Relaxed surfaces of Sc2Mo3O12 (Pbcn)

Miller indices refer to the conventional cell with roughly a = 13.3 Å, b = 9.6 Å, c = 9.7 Å. A slab's termination, or an adsorbate's site, needn't be the most stable one. Unless it was free, the lattice is the bulk crystal's, which may come from another functional.

A (100) slab (12 Mo, 48 O and 8 Sc atoms), relaxed in r2SCAN:
68
Lattice="9.5914 0 0 0 9.686 0 0 0 27.8935" pbc="T T F"
O 3.103 0.303 7.395
O 6.489 5.146 7.395
O 3.489 2.94 8.395
O 6.102 7.783 8.395
O 5.631 0.92 8.577
Mo 3.854 1.196 8.614
O 3.96 5.763 8.577
Mo 5.738 6.039 8.614
Sc 2.533 4.512 9.22
Sc 7.058 9.355 9.22
O 0.816 3.289 9.316
O 8.775 8.132 9.316
O 8.395 1.24 9.477
O 1.197 6.083 9.477
O 3.214 0.673 10.203
O 6.377 5.516 10.203
Mo 9.355 2.393 10.404
Mo 0.237 7.236 10.404
O 3.043 4.263 11.143
O 6.548 9.106 11.143
O 8.286 3.507 11.252
O 1.306 8.35 11.252
O 0.764 1.541 11.583
O 8.827 6.384 11.583
Sc 2.391 0.273 12.024
Sc 7.2 5.116 12.024
O 5.55 3.879 12.505
O 4.041 8.722 12.505
Mo 3.81 3.666 12.636
Mo 5.781 8.509 12.636
O 3.416 1.962 12.836
O 6.175 6.805 12.836
O 8.004 4.603 13.903
O 1.587 9.446 13.903
O 3.209 4.603 13.991
O 6.383 9.446 13.991
O 8.212 1.962 15.057
O 1.379 6.805 15.057
Mo 8.606 3.666 15.257
Mo 0.986 8.509 15.257
O 0.754 3.879 15.389
O 8.837 8.722 15.389
Sc 7.187 0.273 15.87
Sc 2.405 5.116 15.87
O 5.56 1.541 16.31
O 4.032 6.384 16.31
O 3.49 3.507 16.641
O 6.102 8.35 16.641
O 7.839 4.263 16.751
O 1.753 9.106 16.751
Mo 4.559 2.393 17.49
Mo 5.033 7.236 17.49
O 8.01 0.673 17.691
O 1.581 5.516 17.691
O 3.599 1.24 18.416
O 5.992 6.083 18.416
O 5.612 3.289 18.578
O 3.979 8.132 18.578
Sc 7.329 4.512 18.674
Sc 2.263 9.355 18.674
O 0.835 0.92 19.317
Mo 8.649 1.196 19.279
O 8.756 5.763 19.317
Mo 0.942 6.039 19.279
O 8.285 2.94 19.499
O 1.306 7.783 19.499
O 7.898 0.303 20.499
O 1.693 5.146 20.499
